Relaxed structures from a DFT study of one Fe atom on free-standing monolayer 1H-MoTe2 with one Mo vacancy

They can include metastable forms and reference structures, such as a clean host or a free molecule. Learned potentials proposed many of the starting structures, and made any amorphous part.

A slab (FeMo20Te42), relaxed in r2SCAN+rVV10:
63
Lattice="15.928 3.0653 0 -10.6187 12.2614 0 0 0 18" pbc="T T F"
Te 3.527 2.005 7.212
Te 7.068 2.006 7.203
Te -1.777 5.1 7.18
Te 1.755 5.099 7.172
Te 5.294 5.074 7.207
Te 8.837 5.065 7.214
Te 12.359 5.094 7.179
Te -3.544 8.146 7.207
Te -0.005 8.145 7.208
Te 3.528 8.141 7.212
Te 7.081 8.136 7.209
Te 10.617 8.141 7.205
Te -5.294 11.192 7.17
Te -1.763 11.217 7.219
Te 1.766 11.212 7.177
Te 5.309 11.176 7.182
Te 8.865 11.197 7.184
Te -0.001 14.27 7.179
Te -0.023 2.006 7.297
Te -8.865 11.195 7.296
Te 3.634 14.328 7.359
Fe 0.123 0.04 9.001
Mo 5.302 3.03 9
Mo 8.848 3.003 9
Mo -1.87 3.099 9
Mo 1.784 3.111 9
Mo 12.303 3.085 9
Mo -3.534 6.103 9
Mo -0.002 6.086 9
Mo 3.511 6.089 9
Mo 7.065 6.093 9
Mo 10.613 6.097 9
Mo -5.318 9.179 9
Mo -1.774 9.162 9
Mo 1.755 9.182 9
Mo 5.306 9.158 9
Mo 8.861 9.17 9
Mo 3.538 12.133 9
Mo 7.083 12.117 9
Mo -7.004 12.203 9
Mo -3.563 12.224 9
Mo 0.03 12.249 9
Te 3.634 14.328 10.641
Te -0.023 2.006 10.701
Te -8.866 11.195 10.704
Te 3.527 2.005 10.788
Te 7.068 2.006 10.797
Te -1.777 5.1 10.819
Te 1.754 5.099 10.827
Te 5.294 5.074 10.793
Te 8.837 5.064 10.786
Te 12.359 5.094 10.821
Te -3.544 8.146 10.793
Te -0.005 8.145 10.792
Te 3.528 8.14 10.788
Te 7.081 8.136 10.791
Te 10.618 8.141 10.795
Te -5.294 11.192 10.83
Te -1.763 11.217 10.78
Te 1.766 11.212 10.823
Te 5.309 11.176 10.819
Te 8.865 11.197 10.816
Te -0.001 14.27 10.821

A slab (FeMo20Te42), relaxed in r2SCAN+rVV10:
63
Lattice="15.928 3.0653 0 -10.6187 12.2614 0 0 0 18" pbc="T T F"
Te 1.774 5.214 7.124
Te -5.214 11.191 7.122
Te 7.046 2.031 7.199
Te 5.286 5.111 7.206
Te 8.83 5.09 7.216
Te 12.377 5.105 7.213
Te -1.752 5.166 7.156
Te -7.02 8.151 7.171
Te -3.521 8.168 7.207
Te 0.008 8.195 7.207
Te 3.549 8.204 7.208
Te 7.091 8.174 7.208
Te 10.634 8.162 7.208
Te -1.746 11.248 7.216
Te 1.751 11.239 7.155
Te 5.321 11.245 7.197
Te -0.051 14.286 7.155
Te 3.481 2.018 7.284
Te -0.032 2.096 7.272
Te -8.794 11.19 7.261
Te 3.519 14.313 7.346
Fe 1.295 0.741 9
Mo 8.827 3.021 9
Mo 12.237 3.045 9
Mo 5.3 3.07 9
Mo -1.851 3.212 9
Mo 1.73 3.325 9
Mo -3.508 6.128 9
Mo 0.024 6.143 9
Mo 7.061 6.131 9
Mo 10.606 6.123 9
Mo 3.51 6.16 9
Mo -5.287 9.207 9
Mo -1.76 9.201 9
Mo 1.77 9.233 9
Mo 5.326 9.212 9
Mo 8.875 9.205 9
Mo -6.863 12.108 9
Mo 3.486 12.149 8.999
Mo 7.152 12.137 9
Mo -3.541 12.241 9
Mo 0.039 12.285 9
Te 3.481 2.018 10.716
Te -0.031 2.096 10.728
Te -8.794 11.19 10.739
Te 3.52 14.314 10.652
Te 7.046 2.031 10.8
Te 5.286 5.111 10.793
Te 8.83 5.09 10.784
Te 12.377 5.105 10.787
Te -1.752 5.166 10.844
Te -7.02 8.151 10.829
Te -3.521 8.168 10.793
Te 0.008 8.195 10.793
Te 3.549 8.204 10.791
Te 7.091 8.174 10.792
Te 10.634 8.162 10.792
Te -1.746 11.248 10.784
Te 1.751 11.239 10.845
Te 5.321 11.245 10.803
Te -0.051 14.287 10.844
Te 1.774 5.215 10.877
Te -5.214 11.191 10.878

A slab (FeMo20Te42), relaxed in r2SCAN+rVV10:
63
Lattice="15.928 3.0653 0 -10.6187 12.2614 0 0 0 18" pbc="T T F"
Te 3.591 2.077 7.181
Te 7.109 2.052 7.212
Te -1.74 5.148 7.169
Te 1.794 5.146 7.184
Te 5.337 5.13 7.209
Te 8.882 5.115 7.207
Te 12.424 5.118 7.213
Te -7.053 8.192 7.179
Te -3.528 8.192 7.22
Te 0.022 8.185 7.207
Te 3.565 8.191 7.205
Te 7.119 8.187 7.215
Te 10.652 8.185 7.203
Te 1.777 11.238 7.181
Te 5.332 11.223 7.179
Te -5.287 11.251 7.177
Te -1.746 11.251 7.208
Te 0.011 14.297 7.172
Te 0.043 2.053 7.295
Te 3.579 14.304 7.297
Te -8.921 11.311 7.36
Mo 1.889 3.142 9
Mo 5.339 3.083 9
Mo 8.895 3.062 9
Mo 12.336 3.055 9
Mo -1.761 3.162 9
Fe 15.826 3.153 8.999
Mo -3.5 6.13 9
Mo 0.014 6.133 9
Mo 7.114 6.137 9
Mo 10.648 6.143 9
Mo 3.552 6.155 9
Mo -5.319 9.229 9
Mo -1.742 9.21 9
Mo 1.786 9.214 9
Mo 5.337 9.209 9
Mo 8.9 9.228 9
Mo 3.557 12.159 9
Mo 7.1 12.178 9
Mo -6.971 12.326 9
Mo -3.524 12.257 9
Mo 0.034 12.283 9
Te -8.921 11.311 10.64
Te 0.043 2.052 10.703
Te 3.579 14.304 10.702
Te 3.591 2.077 10.819
Te 7.109 2.052 10.788
Te -1.74 5.147 10.831
Te 1.794 5.145 10.816
Te 5.337 5.13 10.792
Te 8.882 5.115 10.793
Te 12.424 5.118 10.787
Te -7.053 8.192 10.821
Te -3.528 8.192 10.781
Te 0.022 8.185 10.794
Te 3.565 8.191 10.796
Te 7.119 8.187 10.786
Te 10.652 8.185 10.797
Te 1.777 11.239 10.819
Te 5.332 11.223 10.821
Te -5.288 11.252 10.823
Te -1.746 11.251 10.792
Te 0.011 14.297 10.828

A slab (Mo20Te42, net moment 2 μB), relaxed in r2SCAN+rVV10:
62
Lattice="15.928 3.0653 0 -10.6187 12.2614 0 0 0 18" pbc="T T F"
Te -1.755 5.188 7.149
Te -7.005 8.152 7.149
Te 1.753 11.25 7.137
Te -0.011 14.294 7.139
Te 3.533 2.048 7.204
Te 7.078 2.056 7.208
Te 5.309 5.127 7.211
Te 8.864 5.104 7.209
Te 12.414 5.135 7.214
Te 1.773 5.157 7.171
Te -3.52 8.201 7.209
Te 0.022 8.198 7.211
Te 3.554 8.206 7.205
Te 7.111 8.18 7.21
Te 10.65 8.18 7.202
Te -5.273 11.233 7.168
Te -1.744 11.265 7.218
Te 5.346 11.25 7.215
Te -0.02 2.075 7.332
Te -8.836 11.212 7.333
Te 3.679 14.388 7.495
Mo 8.877 3.043 9
Mo 5.304 3.076 9
Mo 12.225 3.076 9
Mo -1.809 3.246 9
Mo 1.823 3.176 9
Mo 0.005 6.136 9
Mo 7.097 6.133 9
Mo 10.63 6.142 9
Mo -3.506 6.154 9
Mo 3.526 6.165 9
Mo -5.31 9.212 9
Mo -1.747 9.216 9
Mo 1.782 9.249 9
Mo 5.336 9.199 9
Mo 8.898 9.217 9
Mo 3.467 12.121 9
Mo 7.216 12.141 9
Mo -6.962 12.262 9
Mo -3.536 12.267 9
Mo 0.058 12.303 9
Te 3.679 14.388 10.505
Te -0.02 2.075 10.668
Te -8.836 11.212 10.667
Te 3.533 2.048 10.796
Te 7.078 2.056 10.791
Te 5.309 5.127 10.788
Te 8.864 5.104 10.79
Te 12.414 5.135 10.786
Te 1.773 5.157 10.829
Te -3.52 8.201 10.791
Te 0.022 8.198 10.789
Te 3.554 8.205 10.795
Te 7.111 8.18 10.79
Te 10.65 8.18 10.798
Te -5.273 11.233 10.832
Te -1.744 11.265 10.782
Te 5.346 11.25 10.785
Te -1.755 5.188 10.852
Te -7.005 8.152 10.851
Te 1.753 11.249 10.863
Te -0.011 14.294 10.861
